Relaxed structures from a DFT study of an adlayer of NH2 on Si-terminated PtSi(011) (axes b < a < c)

They can include metastable forms and reference structures, such as a clean host or a free molecule. Learned potentials proposed many of the starting structures, and made any amorphous part.

A slab (H20N10Pt48Si48), relaxed in rev-vdW-DF2 with the first 48 atoms held:
126
Lattice="13.2958 0 0 -5.9615 11.8844 0 0 0 25" pbc="T T F"
Si 6.135 1.099 6
Si 12.101 1.52 6
Si 1.321 4.07 6
Si 7.286 4.491 6
Si -3.494 7.041 6
Si 2.472 7.462 6
Si 4.988 10.012 6
Si -2.342 10.433 6
Pt 3.877 0.831 6.859
Pt 8.06 2.352 6.859
Pt -0.938 3.802 6.859
Pt 3.245 5.323 6.859
Pt 7.544 6.773 6.859
Pt -1.569 8.294 6.859
Pt 2.729 9.744 6.859
Pt 6.912 11.265 6.859
Pt 10.164 0.376 7.21
Pt 1.167 1.826 7.21
Pt 5.35 3.347 7.21
Pt 9.648 4.797 7.21
Pt 0.535 6.318 7.21
Pt 4.834 7.768 7.21
Pt -4.279 9.289 7.21
Pt 0.019 10.739 7.21
Si 7.906 0.108 8.069
Si 10.422 2.658 8.069
Si 3.091 3.079 8.069
Si 5.607 5.629 8.069
Si -1.723 6.051 8.069
Si 0.793 8.601 8.069
Si 6.758 9.022 8.069
Si -4.021 11.572 8.069
Si 4.608 0.151 9.099
Si 7.124 2.701 9.099
Si -0.206 3.122 9.099
Si 2.31 5.672 9.099
Si 8.275 6.093 9.099
Si -2.505 8.643 9.099
Si 3.461 9.065 9.099
Si 5.977 11.615 9.099
Pt 0.567 0.984 9.958
Pt 4.866 2.433 9.958
Pt 9.049 3.955 9.958
Pt 0.051 5.405 9.958
Pt 4.234 6.926 9.958
Pt 8.533 8.376 9.958
Pt -0.58 9.897 9.958
Pt 3.719 11.347 9.958
Pt 6.956 0.475 10.249
Pt -2.675 6.419 10.248
Pt 11.175 1.977 10.328
Pt 2.118 3.432 10.259
Pt 6.361 4.917 10.3
Pt 1.549 7.921 10.326
Pt 5.785 9.375 10.261
Pt -3.27 10.859 10.3
Si 2.856 1.296 11.075
Si 8.917 1.651 11.12
Si -1.923 4.275 11.117
Si 4.111 4.623 11.062
Si 6.519 7.24 11.077
Si -0.71 7.593 11.111
Si 1.75 10.215 11.126
Si 7.774 10.566 11.068
Si 0.708 4.623 12.229
Si 4.363 10.57 12.242
Si -0.467 1.237 12.286
Si 5.505 1.611 12.274
Si 7.912 4.109 12.269
Si 3.207 7.185 12.288
Si 9.161 7.56 12.275
Si -1.728 10.033 12.27
Pt 9.882 5.265 12.81
Pt 0.239 11.194 12.798
Pt 10.515 0.978 13.132
Pt 1.519 2.403 13.056
Pt 5.623 3.914 13.128
Pt 2.991 4.878 13.131
Pt 0.901 6.91 13.118
Pt 5.182 8.353 13.068
Pt -4.013 9.863 13.122
Pt 6.647 10.827 13.139
Pt 3.53 0.397 13.166
Pt 7.833 1.903 13.201
Pt 7.194 6.343 13.166
Pt -1.803 7.814 13.187
Pt -1.197 3.488 13.277
Pt 2.457 9.436 13.309
Si 1.274 0.18 14.114
Si 3.746 2.708 14.115
Si 9.822 3.18 14.108
Si 4.941 6.121 14.113
Si 7.409 8.66 14.122
Si 0.166 9.081 14.097
Si -0.467 5.487 14.511
Si 3.162 11.453 14.514
N -1.783 6.536 15.148
N 7.773 0.584 15.153
H 6.854 0.148 15.27
H -2.661 6.079 15.414
N 0.989 0.388 15.824
N 3.86 2.571 15.847
N 9.507 3.504 15.798
H 1.243 4.433 15.796
N 4.632 6.323 15.819
N -0.302 9.232 15.788
H 4.956 10.606 15.816
N 0.41 5.01 15.933
H -1.464 7.218 15.853
N 7.553 8.516 15.851
H 8.012 1.182 15.952
H -1.056 9.892 15.988
N 4.058 11.076 15.964
H 0.415 1.198 16.069
H 8.602 3.894 16.066
H 4.077 7.148 16.057
H 3.297 1.835 16.282
H 4.78 2.645 16.28
H 4.237 5.503 16.288
H 6.981 7.789 16.291
H 8.49 8.54 16.255
H -5.328 11.443 16.307
H 9.876 2.867 16.503
H 0.448 9.321 16.474
H -0.128 4.69 16.739
H 3.547 10.616 16.721

A slab (H20N10Pt48Si48), relaxed in rev-vdW-DF2 with the first 48 atoms held:
126
Lattice="13.2958 0 0 -5.9615 11.8844 0 0 0 25" pbc="T T F"
Si 6.135 1.099 6
Si 12.101 1.52 6
Si 1.321 4.07 6
Si 7.286 4.491 6
Si -3.494 7.041 6
Si 2.472 7.462 6
Si 4.988 10.012 6
Si -2.342 10.433 6
Pt 3.877 0.831 6.859
Pt 8.06 2.352 6.859
Pt -0.938 3.802 6.859
Pt 3.245 5.323 6.859
Pt 7.544 6.773 6.859
Pt -1.569 8.294 6.859
Pt 2.729 9.744 6.859
Pt 6.912 11.265 6.859
Pt 10.164 0.376 7.21
Pt 1.167 1.826 7.21
Pt 5.35 3.347 7.21
Pt 9.648 4.797 7.21
Pt 0.535 6.318 7.21
Pt 4.834 7.768 7.21
Pt -4.279 9.289 7.21
Pt 0.019 10.739 7.21
Si 7.906 0.108 8.069
Si 10.422 2.658 8.069
Si 3.091 3.079 8.069
Si 5.607 5.629 8.069
Si -1.723 6.051 8.069
Si 0.793 8.601 8.069
Si 6.758 9.022 8.069
Si -4.021 11.572 8.069
Si 4.608 0.151 9.099
Si 7.124 2.701 9.099
Si -0.206 3.122 9.099
Si 2.31 5.672 9.099
Si 8.275 6.093 9.099
Si -2.505 8.643 9.099
Si 3.461 9.065 9.099
Si 5.977 11.615 9.099
Pt 0.567 0.984 9.958
Pt 4.866 2.433 9.958
Pt 9.049 3.955 9.958
Pt 0.051 5.405 9.958
Pt 4.234 6.926 9.958
Pt 8.533 8.376 9.958
Pt -0.58 9.897 9.958
Pt 3.719 11.347 9.958
Pt 6.956 0.479 10.249
Pt -2.673 6.421 10.249
Pt 11.174 1.977 10.329
Pt 2.119 3.433 10.26
Pt 6.359 4.916 10.3
Pt 1.546 7.919 10.329
Pt 5.786 9.375 10.26
Pt -3.269 10.858 10.3
Si 2.854 1.297 11.075
Si 8.918 1.65 11.123
Si -1.918 4.274 11.114
Si 4.109 4.623 11.065
Si 6.521 7.239 11.075
Si -0.711 7.593 11.123
Si 1.749 10.216 11.115
Si 7.776 10.565 11.065
Si 0.706 4.63 12.235
Si 4.373 10.572 12.235
Si -0.463 1.239 12.287
Si 5.501 1.613 12.274
Si 7.902 4.095 12.269
Si 3.204 7.181 12.287
Si 9.168 7.555 12.274
Si -1.726 10.038 12.269
Pt 9.871 5.253 12.791
Pt 0.243 11.195 12.79
Pt 10.521 0.975 13.136
Pt 1.519 2.406 13.062
Pt 5.618 3.916 13.124
Pt 2.986 4.882 13.137
Pt 0.892 6.918 13.136
Pt 5.186 8.348 13.062
Pt -4.011 9.859 13.124
Pt 6.653 10.824 13.137
Pt 3.529 0.398 13.163
Pt 7.828 1.888 13.203
Pt 7.197 6.34 13.163
Pt -1.801 7.83 13.203
Pt -1.197 3.488 13.282
Pt 2.47 9.43 13.282
Si 1.276 0.179 14.114
Si 3.743 2.713 14.118
Si 9.819 3.173 14.105
Si 4.943 6.121 14.114
Si 7.411 8.655 14.118
Si 0.19 9.115 14.105
Si -0.491 5.493 14.511
Si 3.177 11.435 14.511
N 7.782 0.562 15.141
N -1.848 6.504 15.141
H 6.896 0.076 15.317
H -2.733 6.017 15.319
N 0.984 0.379 15.824
N 3.875 2.571 15.849
N 9.494 3.508 15.792
H 1.277 4.606 15.825
N 4.652 6.321 15.824
N 7.545 8.511 15.848
N -0.135 9.45 15.792
H 4.946 10.549 15.824
H 8.036 1.158 15.937
H -1.593 7.1 15.938
N 0.384 5.088 15.964
N 4.053 11.03 15.963
H 0.42 1.195 16.071
H 8.581 3.883 16.051
H 4.089 7.138 16.072
H -1.048 9.826 16.051
H 3.301 1.844 16.285
H 4.809 2.599 16.259
H 4.279 5.493 16.298
H 6.972 7.784 16.285
H 8.479 8.54 16.258
H -5.348 11.436 16.298
H 9.864 2.876 16.502
H 0.235 8.819 16.502
H -0.151 4.626 16.703
H 3.519 10.567 16.703

A slab (H22N11Pt48Si48), relaxed in rev-vdW-DF2 with the first 48 atoms held:
129
Lattice="13.2958 0 0 -5.9615 11.8844 0 0 0 25" pbc="T T F"
Si 6.135 1.099 6
Si 12.101 1.52 6
Si 1.321 4.07 6
Si 7.286 4.491 6
Si -3.494 7.041 6
Si 2.472 7.462 6
Si 4.988 10.012 6
Si -2.342 10.433 6
Pt 3.877 0.831 6.859
Pt 8.06 2.352 6.859
Pt -0.938 3.802 6.859
Pt 3.245 5.323 6.859
Pt 7.544 6.773 6.859
Pt -1.569 8.294 6.859
Pt 2.729 9.744 6.859
Pt 6.912 11.265 6.859
Pt 10.164 0.376 7.21
Pt 1.167 1.826 7.21
Pt 5.35 3.347 7.21
Pt 9.648 4.797 7.21
Pt 0.535 6.318 7.21
Pt 4.834 7.768 7.21
Pt -4.279 9.289 7.21
Pt 0.019 10.739 7.21
Si 7.906 0.108 8.069
Si 10.422 2.658 8.069
Si 3.091 3.079 8.069
Si 5.607 5.629 8.069
Si -1.723 6.051 8.069
Si 0.793 8.601 8.069
Si 6.758 9.022 8.069
Si -4.021 11.572 8.069
Si 4.608 0.151 9.099
Si 7.124 2.701 9.099
Si -0.206 3.122 9.099
Si 2.31 5.672 9.099
Si 8.275 6.093 9.099
Si -2.505 8.643 9.099
Si 3.461 9.065 9.099
Si 5.977 11.615 9.099
Pt 0.567 0.984 9.958
Pt 4.866 2.433 9.958
Pt 9.049 3.955 9.958
Pt 0.051 5.405 9.958
Pt 4.234 6.926 9.958
Pt 8.533 8.376 9.958
Pt -0.58 9.897 9.958
Pt 3.719 11.347 9.958
Pt 6.957 0.476 10.238
Pt -2.675 6.411 10.243
Pt 5.811 9.389 10.24
Pt 11.177 1.975 10.335
Pt 2.117 3.429 10.253
Pt 6.37 4.941 10.331
Pt 1.541 7.922 10.333
Pt -3.283 10.865 10.313
Si 2.85 1.297 11.076
Si 8.909 1.662 11.124
Si -1.928 4.273 11.122
Si 4.112 4.624 11.063
Si 6.564 7.249 11.135
Si -0.717 7.591 11.1
Si 1.761 10.219 11.134
Si 7.754 10.573 11.123
Si 0.697 4.595 12.22
Si 9.169 7.558 12.238
Si 4.361 10.578 12.249
Si -0.485 1.194 12.304
Si 5.513 1.643 12.269
Si 7.908 4.146 12.289
Si 3.122 7.145 12.255
Si -1.71 10.028 12.259
Pt 9.888 5.279 12.809
Pt 5.068 8.289 12.797
Pt 0.233 11.211 12.775
Pt 1.505 2.366 13.042
Pt 10.488 0.985 13.129
Pt 5.632 3.966 13.146
Pt 2.965 4.855 13.113
Pt 0.873 6.898 13.11
Pt -3.98 9.839 13.11
Pt 3.556 0.408 13.154
Pt 7.812 1.925 13.199
Pt -1.792 7.802 13.184
Pt 6.679 10.838 13.214
Pt -1.203 3.464 13.273
Pt 7.244 6.442 13.318
Pt 2.437 9.455 13.339
Si 1.325 0.147 14.132
Si 3.744 2.723 14.103
Si 9.813 3.199 14.106
Si 4.949 6.194 14.084
Si 0.155 9.087 14.099
Si -0.434 5.44 14.51
Si 7.939 8.453 14.524
Si 3.081 11.501 14.515
N 7.661 0.611 15.133
H 6.73 0.185 15.179
N -1.748 6.481 15.163
N 6.573 9.458 15.156
H 5.678 8.973 15.286
H -2.6 5.991 15.458
N 4.438 6.524 15.726
N 3.843 2.555 15.83
N 9.506 3.541 15.798
H 1.29 4.391 15.778
H 3.552 7.036 15.777
N -0.347 9.24 15.781
N 1.223 0.342 15.871
N 0.457 4.966 15.926
H -1.399 7.136 15.879
H -3.48 7.958 15.894
H -1.156 9.844 15.947
H 4.966 11.069 15.878
H 7.867 1.173 15.966
H 8.601 3.954 16.032
N 8.837 8.22 16.011
H 6.835 9.966 16.01
N 3.98 11.291 16.005
H 0.482 0.937 16.246
H 3.256 1.819 16.236
H 4.755 2.611 16.281
H 4.367 5.699 16.328
H -4.607 11.389 16.441
H 9.777 2.831 16.479
H 0.384 9.43 16.467
H -0.081 4.619 16.723
H 8.4 7.635 16.729
H 3.573 10.692 16.727

A slab (H22N11Pt48Si48), relaxed in rev-vdW-DF2 with the first 48 atoms held:
129
Lattice="13.2958 0 0 -5.9615 11.8844 0 0 0 25" pbc="T T F"
Si 6.135 1.099 6
Si 12.101 1.52 6
Si 1.321 4.07 6
Si 7.286 4.491 6
Si -3.494 7.041 6
Si 2.472 7.462 6
Si 4.988 10.012 6
Si -2.342 10.433 6
Pt 3.877 0.831 6.859
Pt 8.06 2.352 6.859
Pt -0.938 3.802 6.859
Pt 3.245 5.323 6.859
Pt 7.544 6.773 6.859
Pt -1.569 8.294 6.859
Pt 2.729 9.744 6.859
Pt 6.912 11.265 6.859
Pt 10.164 0.376 7.21
Pt 1.167 1.826 7.21
Pt 5.35 3.347 7.21
Pt 9.648 4.797 7.21
Pt 0.535 6.318 7.21
Pt 4.834 7.768 7.21
Pt -4.279 9.289 7.21
Pt 0.019 10.739 7.21
Si 7.906 0.108 8.069
Si 10.422 2.658 8.069
Si 3.091 3.079 8.069
Si 5.607 5.629 8.069
Si -1.723 6.051 8.069
Si 0.793 8.601 8.069
Si 6.758 9.022 8.069
Si -4.021 11.572 8.069
Si 4.608 0.151 9.099
Si 7.124 2.701 9.099
Si -0.206 3.122 9.099
Si 2.31 5.672 9.099
Si 8.275 6.093 9.099
Si -2.505 8.643 9.099
Si 3.461 9.065 9.099
Si 5.977 11.615 9.099
Pt 0.567 0.984 9.958
Pt 4.866 2.433 9.958
Pt 9.049 3.955 9.958
Pt 0.051 5.405 9.958
Pt 4.234 6.926 9.958
Pt 8.533 8.376 9.958
Pt -0.58 9.897 9.958
Pt 3.719 11.347 9.958
Pt 2.109 3.447 10.228
Pt 1.549 7.916 10.225
Pt 6.956 0.476 10.256
Pt 11.162 1.958 10.277
Pt 6.349 4.92 10.26
Pt -2.679 6.424 10.323
Pt 5.797 9.373 10.272
Pt -3.267 10.863 10.318
Si 2.837 1.308 11.076
Si 8.922 1.637 11.12
Si -1.912 4.279 11.106
Si 4.083 4.624 11.051
Si 6.542 7.24 11.134
Si -0.665 7.558 11.129
Si 1.734 10.206 11.1
Si 7.802 10.528 11.079
Si -0.468 1.189 12.243
Si 4.341 10.516 12.223
Si 5.474 1.554 12.254
Si 8.004 4.105 12.29
Si 3.223 7.202 12.3
Si 9.116 7.548 12.284
Si -1.762 10.052 12.293
Si 0.589 4.678 12.446
Pt 0.235 11.188 12.821
Pt 1.522 2.426 12.993
Pt 5.611 3.854 13.039
Pt 10.024 5.298 13.029
Pt 0.94 6.986 12.97
Pt 5.24 8.343 13.048
Pt 10.474 0.89 13.084
Pt -1.242 3.28 13.119
Pt 2.974 4.862 13.132
Pt 7.243 6.21 13.147
Pt 6.645 10.815 13.109
Pt 3.464 0.362 13.176
Pt 7.823 1.891 13.193
Pt -1.828 7.823 13.195
Pt -4.065 9.772 13.242
Pt 2.419 9.427 13.258
Si 4.931 6.097 14
Si 1.212 0.181 14.088
Si 3.735 2.668 14.056
Si 9.823 3.07 14.091
Si 0.131 9.02 14.11
Si 3.114 11.389 14.501
Si 7.276 8.893 14.592
Si -2.101 6.25 14.966
N 7.818 0.637 15.14
N 7.566 7.177 15.137
H -0.511 4.522 15.318
H 6.918 0.236 15.421
H 8.488 6.968 15.551
N 0.728 0.531 15.75
N 4.763 6.267 15.746
H -0.182 1.004 15.775
H 8.183 1.305 15.838
N 3.987 2.493 15.777
N 9.472 3.137 15.823
H 6.812 6.837 15.758
N -0.029 9.284 15.818
N -1.091 5.169 15.862
H 4.741 10.262 15.89
N 3.863 10.79 15.947
H 8.692 3.769 16.036
H 4.341 7.153 16.037
H 3.955 1.542 16.148
H 1.396 1.126 16.25
H 4.792 2.989 16.166
H 4.272 5.5 16.211
H -3.178 8.03 16.193
N 7.047 9.598 16.171
N -2.913 7.05 16.288
H -0.768 8.828 16.35
H 7.304 10.586 16.3
H 10.286 3.457 16.361
H 0.817 9.432 16.367
H -0.561 5.56 16.642
H 3.867 11.396 16.769
H 7.278 9.044 16.995
H -2.835 6.75 17.26

A slab (H22N11Pt48Si48), relaxed in rev-vdW-DF2 with the first 48 atoms held:
129
Lattice="13.2958 0 0 -5.9615 11.8844 0 0 0 25" pbc="T T F"
Si 6.135 1.099 6
Si 12.101 1.52 6
Si 1.321 4.07 6
Si 7.286 4.491 6
Si -3.494 7.041 6
Si 2.472 7.462 6
Si 4.988 10.012 6
Si -2.342 10.433 6
Pt 3.877 0.831 6.859
Pt 8.06 2.352 6.859
Pt -0.938 3.802 6.859
Pt 3.245 5.323 6.859
Pt 7.544 6.773 6.859
Pt -1.569 8.294 6.859
Pt 2.729 9.744 6.859
Pt 6.912 11.265 6.859
Pt 10.164 0.376 7.21
Pt 1.167 1.826 7.21
Pt 5.35 3.347 7.21
Pt 9.648 4.797 7.21
Pt 0.535 6.318 7.21
Pt 4.834 7.768 7.21
Pt -4.279 9.289 7.21
Pt 0.019 10.739 7.21
Si 7.906 0.108 8.069
Si 10.422 2.658 8.069
Si 3.091 3.079 8.069
Si 5.607 5.629 8.069
Si -1.723 6.051 8.069
Si 0.793 8.601 8.069
Si 6.758 9.022 8.069
Si -4.021 11.572 8.069
Si 4.608 0.151 9.099
Si 7.124 2.701 9.099
Si -0.206 3.122 9.099
Si 2.31 5.672 9.099
Si 8.275 6.093 9.099
Si -2.505 8.643 9.099
Si 3.461 9.065 9.099
Si 5.977 11.615 9.099
Pt 0.567 0.984 9.958
Pt 4.866 2.433 9.958
Pt 9.049 3.955 9.958
Pt 0.051 5.405 9.958
Pt 4.234 6.926 9.958
Pt 8.533 8.376 9.958
Pt -0.58 9.897 9.958
Pt 3.719 11.347 9.958
Pt 6.956 0.471 10.243
Pt 2.143 3.447 10.239
Pt -2.672 6.422 10.238
Pt 11.167 1.978 10.336
Pt 6.346 4.922 10.312
Pt 1.548 7.917 10.338
Pt 5.784 9.372 10.254
Pt -3.26 10.881 10.33
Si 2.899 1.305 11.129
Si 8.912 1.647 11.115
Si -1.907 4.277 11.122
Si 4.089 4.63 11.121
Si 6.516 7.24 11.075
Si -0.719 7.604 11.126
Si 1.743 10.215 11.119
Si 7.778 10.567 11.065
Si 5.51 1.61 12.236
Si 0.702 4.634 12.242
Si 4.362 10.544 12.224
Si -0.548 1.2 12.256
Si 7.919 4.089 12.261
Si 3.185 7.136 12.306
Si 9.174 7.587 12.268
Si -1.729 10.075 12.289
Pt 1.406 2.341 12.793
Pt 9.865 5.268 12.767
Pt 0.25 11.21 12.793
Pt 5.172 8.311 13.045
Pt 10.497 0.962 13.131
Pt 5.649 3.892 13.11
Pt 0.863 6.922 13.132
Pt -4.002 9.908 13.143
Pt 6.628 10.801 13.117
Pt 7.841 1.875 13.203
Pt 3.015 4.892 13.212
Pt 7.221 6.349 13.15
Pt -1.823 7.853 13.201
Pt 3.575 0.496 13.309
Pt -1.22 3.505 13.313
Pt 2.464 9.403 13.275
Si 1.282 0.25 14.084
Si 9.805 3.18 14.107
Si 4.993 6.089 14.131
Si 7.408 8.667 14.106
Si 0.182 9.134 14.101
Si 4.265 2.506 14.513
Si -0.576 5.543 14.511
Si 3.219 11.38 14.51
N -1.961 6.537 15.118
N 7.833 0.494 15.173
N 2.909 3.515 15.158
H -2.862 6.061 15.231
H 2.018 3.026 15.298
H 1.016 11.851 15.387
N 0.786 0.586 15.73
H -0.096 1.106 15.787
N 9.434 3.524 15.783
N 7.518 8.49 15.832
N -0.131 9.489 15.791
H 4.998 10.464 15.79
H 6.12 1.919 15.852
H 1.284 5.053 15.894
N 4.889 6.283 15.87
H -1.735 7.097 15.948
N 4.114 10.955 15.947
H 8.133 1.048 15.985
N 5.161 2.237 15.997
H 8.489 3.82 16.032
H 3.181 4.023 16.008
N 0.304 5.309 16.007
H -1.051 9.874 16.017
H 4.142 6.869 16.246
H 6.923 7.758 16.232
H 8.441 8.507 16.266
H -5.243 11.649 16.337
H 5.033 5.449 16.441
H 9.866 2.962 16.515
H 0.153 8.789 16.478
H 4.704 1.653 16.702
H -0.138 4.73 16.725
H 3.583 10.481 16.681

A slab (H22N11Pt48Si48), relaxed in rev-vdW-DF2 with the first 48 atoms held:
129
Lattice="13.2958 0 0 -5.9615 11.8844 0 0 0 25" pbc="T T F"
Si 6.135 1.099 6
Si 12.101 1.52 6
Si 1.321 4.07 6
Si 7.286 4.491 6
Si -3.494 7.041 6
Si 2.472 7.462 6
Si 4.988 10.012 6
Si -2.342 10.433 6
Pt 3.877 0.831 6.859
Pt 8.06 2.352 6.859
Pt -0.938 3.802 6.859
Pt 3.245 5.323 6.859
Pt 7.544 6.773 6.859
Pt -1.569 8.294 6.859
Pt 2.729 9.744 6.859
Pt 6.912 11.265 6.859
Pt 10.164 0.376 7.21
Pt 1.167 1.826 7.21
Pt 5.35 3.347 7.21
Pt 9.648 4.797 7.21
Pt 0.535 6.318 7.21
Pt 4.834 7.768 7.21
Pt -4.279 9.289 7.21
Pt 0.019 10.739 7.21
Si 7.906 0.108 8.069
Si 10.422 2.658 8.069
Si 3.091 3.079 8.069
Si 5.607 5.629 8.069
Si -1.723 6.051 8.069
Si 0.793 8.601 8.069
Si 6.758 9.022 8.069
Si -4.021 11.572 8.069
Si 4.608 0.151 9.099
Si 7.124 2.701 9.099
Si -0.206 3.122 9.099
Si 2.31 5.672 9.099
Si 8.275 6.093 9.099
Si -2.505 8.643 9.099
Si 3.461 9.065 9.099
Si 5.977 11.615 9.099
Pt 0.567 0.984 9.958
Pt 4.866 2.433 9.958
Pt 9.049 3.955 9.958
Pt 0.051 5.405 9.958
Pt 4.234 6.926 9.958
Pt 8.533 8.376 9.958
Pt -0.58 9.897 9.958
Pt 3.719 11.347 9.958
Pt 2.141 3.436 10.245
Pt -2.67 6.417 10.242
Pt 5.806 9.387 10.24
Pt 6.929 0.457 10.256
Pt 11.183 1.972 10.331
Pt 6.355 4.949 10.327
Pt 1.534 7.896 10.312
Pt -3.263 10.889 10.332
Si 2.886 1.301 11.129
Si 8.924 1.653 11.068
Si -1.914 4.277 11.138
Si 4.099 4.619 11.1
Si 6.569 7.249 11.127
Si -0.723 7.6 11.121
Si 1.7 10.212 11.078
Si 7.764 10.574 11.113
Si 5.501 1.622 12.229
Si 0.697 4.585 12.238
Si 9.175 7.599 12.244
Si -0.569 1.175 12.286
Si 7.931 4.17 12.257
Si 3.121 7.071 12.259
Si -1.633 10.104 12.31
Si 4.359 10.563 12.269
Pt 1.413 2.306 12.824
Pt 9.882 5.311 12.795
Pt 5.067 8.254 12.805
Pt 10.447 1.002 13.143
Pt 7.774 1.885 13.118
Pt 5.681 3.924 13.117
Pt 0.845 6.869 13.107
Pt -3.956 9.881 13.127
Pt 0.352 11.281 13.054
Pt 3.031 4.845 13.185
Pt -1.801 7.858 13.206
Pt 2.41 9.324 13.153
Pt 6.663 10.828 13.18
Pt 3.599 0.483 13.293
Pt -1.225 3.472 13.322
Pt 7.249 6.471 13.32
Si 1.308 0.187 14.099
Si 9.772 3.223 14.084
Si 4.975 6.116 14.099
Si 0.177 9.054 14.132
Si 2.598 11.638 14.104
Si 4.348 2.441 14.518
Si -0.514 5.48 14.529
Si 7.872 8.495 14.519
N -1.901 6.463 15.15
N 6.591 9.619 15.134
N 3.094 3.568 15.162
H -2.766 5.929 15.296
H 5.669 9.235 15.354
H 2.218 3.142 15.478
N 9.281 3.568 15.728
N 0.881 0.338 15.806
H 5.932 1.212 15.788
H 3.469 4.245 15.847
H 8.447 4.16 15.794
N 4.526 6.261 15.802
H 6.914 10.297 15.84
N 2.715 11.471 15.829
N 5.139 1.839 15.948
H 1.376 5.078 15.929
N 0.074 9.246 15.869
H 0.139 1.015 16
N 0.382 5.281 16.023
H 3.73 6.878 15.985
H -1.652 6.991 15.995
H -3.74 7.626 15.956
N 8.626 8.037 16.026
H -0.643 9.866 16.249
H 2.142 10.73 16.244
H 9.16 2.752 16.333
H 3.629 11.545 16.274
H 1.67 0.496 16.436
H 5.296 6.498 16.432
H 0.194 8.409 16.443
H 5.367 2.513 16.682
H -0.037 4.702 16.755
H 8.616 8.738 16.769

A slab (H24N12Pt48Si48), relaxed in rev-vdW-DF2 with the first 48 atoms held:
132
Lattice="13.2958 0 0 -5.9615 11.8844 0 0 0 25" pbc="T T F"
Si 6.135 1.099 6
Si 12.101 1.52 6
Si 1.321 4.07 6
Si 7.286 4.491 6
Si -3.494 7.041 6
Si 2.472 7.462 6
Si 4.988 10.012 6
Si -2.342 10.433 6
Pt 3.877 0.831 6.859
Pt 8.06 2.352 6.859
Pt -0.938 3.802 6.859
Pt 3.245 5.323 6.859
Pt 7.544 6.773 6.859
Pt -1.569 8.294 6.859
Pt 2.729 9.744 6.859
Pt 6.912 11.265 6.859
Pt 10.164 0.376 7.21
Pt 1.167 1.826 7.21
Pt 5.35 3.347 7.21
Pt 9.648 4.797 7.21
Pt 0.535 6.318 7.21
Pt 4.834 7.768 7.21
Pt -4.279 9.289 7.21
Pt 0.019 10.739 7.21
Si 7.906 0.108 8.069
Si 10.422 2.658 8.069
Si 3.091 3.079 8.069
Si 5.607 5.629 8.069
Si -1.723 6.051 8.069
Si 0.793 8.601 8.069
Si 6.758 9.022 8.069
Si -4.021 11.572 8.069
Si 4.608 0.151 9.099
Si 7.124 2.701 9.099
Si -0.206 3.122 9.099
Si 2.31 5.672 9.099
Si 8.275 6.093 9.099
Si -2.505 8.643 9.099
Si 3.461 9.065 9.099
Si 5.977 11.615 9.099
Pt 0.567 0.984 9.958
Pt 4.866 2.433 9.958
Pt 9.049 3.955 9.958
Pt 0.051 5.405 9.958
Pt 4.234 6.926 9.958
Pt 8.533 8.376 9.958
Pt -0.58 9.897 9.958
Pt 3.719 11.347 9.958
Pt 6.959 0.476 10.244
Pt 11.156 1.944 10.246
Pt 2.117 3.456 10.243
Pt 6.35 4.903 10.24
Pt -2.673 6.409 10.288
Pt 1.549 7.903 10.306
Pt 5.811 9.384 10.25
Pt -3.302 10.859 10.342
Si 2.858 1.307 11.055
Si 8.897 1.674 11.117
Si -1.935 4.254 11.134
Si 4.097 4.644 11.067
Si 6.555 7.221 11.121
Si -0.674 7.563 11.09
Si 1.77 10.207 11.113
Si 7.744 10.561 11.129
Si 5.538 1.646 12.245
Si -1.681 10.09 12.217
Si -0.46 1.187 12.285
Si 8.023 4.223 12.319
Si 0.661 4.659 12.291
Si 3.04 7.204 12.33
Si 9.129 7.598 12.266
Si 4.379 10.533 12.252
Pt 5.079 8.28 12.808
Pt 0.279 11.248 12.804
Pt 10.464 0.936 13.022
Pt 1.582 2.401 12.969
Pt 10.083 5.353 13.047
Pt 3.597 0.424 13.135
Pt 5.642 3.949 13.067
Pt 2.961 4.91 13.14
Pt -1.849 7.857 13.112
Pt 7.834 1.973 13.217
Pt -1.148 3.312 13.163
Pt 7.279 6.364 13.183
Pt 0.775 6.917 13.241
Pt -3.935 9.849 13.176
Pt 6.731 10.849 13.225
Pt 2.402 9.453 13.323
Si 4.981 6.177 14.016
Si 1.358 0.227 14.094
Si 3.764 2.755 14.071
Si 9.876 3.141 14.069
Si 0.09 9.158 14.105
Si 2.942 11.574 14.444
Si -1.275 5.968 14.598
Si 8.428 8.971 15.131
H 6.611 0.356 15.168
N 7.582 0.676 15.203
N -0.623 4.383 15.18
H 0.386 4.299 15.327
N 8.02 7.235 15.309
H 5.996 9.024 15.359
N 6.784 9.683 15.358
H 8.816 6.614 15.48
H 4.862 11.056 15.711
N 1.235 0.53 15.813
N 3.923 2.561 15.792
N 9.89 3.16 15.829
N 4.789 6.38 15.756
N -0.383 9.445 15.771
H -1.182 3.943 15.922
H 7.242 7.013 15.944
N 3.919 11.395 15.901
H 4.106 7.102 16.003
H 0.49 1.149 16.137
H 7.797 1.21 16.051
H 6.719 10.335 16.143
H 3.293 1.864 16.205
H 4.863 2.506 16.184
H 4.529 5.516 16.242
N -1.731 6.605 16.161
H 9.908 2.237 16.273
H 9.262 3.797 16.32
H -2.346 7.41 16.264
H -0.488 8.579 16.309
H -2.921 9.754 16.283
H 0.202 10.109 16.281
H -4.574 11.616 16.437
N -3.889 9.481 16.485
H 3.501 10.86 16.668
H -1.509 6.148 17.043
H -3.975 9.036 17.399
